Relaxed structures: Rh2Ni

In Rh2Ni, every Ni atom was replaced by Ru or Ir. Each began in the structure of Rh2Ni, and the atoms and the lattice relaxed within its symmetry.

Rh2Ni (Immm), relaxed in r2SCAN (VASP):
{"group": "Immm", "cell": {"a": 2.675, "b": 3.648, "c": 7.841}, "sites": [["Ni", "2a", 0, 0, 0], ["Rh", "4i", 0, 0, 0.336]]}

Rh2Ni (Immm), relaxed in vdW-DF-cx (SIESTA):
{"group": "Immm", "cell": {"a": 2.663, "b": 3.648, "c": 7.841}, "sites": [["Ni", "2a", 0, 0, 0], ["Rh", "4i", 0, 0, 0.3359]]}

Rh2Ru (Immm), relaxed in PBEsol (VASP):
{"group": "Immm", "cell": {"a": 2.666, "b": 3.772, "c": 8.009}, "sites": [["Rh", "4i", 0, 0, 0.3356], ["Ru", "2a", 0, 0, 0]]}

Rh2Ru (Immm), relaxed in vdW-DF-cx (SIESTA):
{"group": "Immm", "cell": {"a": 2.677, "b": 3.788, "c": 8.045}, "sites": [["Rh", "4i", 0, 0, 0.3356], ["Ru", "2a", 0, 0, 0]]}

Rh2Ir (Immm), relaxed in r2SCAN (VASP):
{"group": "Immm", "cell": {"a": 2.7, "b": 3.824, "c": 8.091}, "sites": [["Ir", "2a", 0, 0, 0], ["Rh", "4i", 0, 0, 0.3348]]}

Rh2Ir (Immm), relaxed in PBEsol (VASP):
{"group": "Immm", "cell": {"a": 2.684, "b": 3.8, "c": 8.041}, "sites": [["Ir", "2a", 0, 0, 0], ["Rh", "4i", 0, 0, 0.3347]]}

Rh2Ir (Immm), relaxed in vdW-DF-cx (SIESTA):
{"group": "Immm", "cell": {"a": 2.695, "b": 3.807, "c": 8.073}, "sites": [["Ir", "2a", 0, 0, 0], ["Rh", "4i", 0, 0, 0.3347]]}

Rh2Ru (Immm), held on the lattice of Rh2Ni, relaxed in r2SCAN (VASP):
{"group": "Immm", "cell": {"a": 2.675, "b": 3.648, "c": 7.84}, "sites": [["Rh", "4i", 0, 0, 0.3352], ["Ru", "2a", 0, 0, 0]]}

Rh2Ru (Immm), held on the lattice of Rh2Ni, relaxed in PBEsol (VASP):
{"group": "Immm", "cell": {"a": 2.653, "b": 3.639, "c": 7.787}, "sites": [["Rh", "4i", 0, 0, 0.335], ["Ru", "2a", 0, 0, 0]]}

Rh2Ru (Immm), held on the lattice of Rh2Ni, relaxed in vdW-DF-cx (SIESTA):
{"group": "Immm", "cell": {"a": 2.664, "b": 3.648, "c": 7.841}, "sites": [["Rh", "4i", 0, 0, 0.3352], ["Ru", "2a", 0, 0, 0]]}
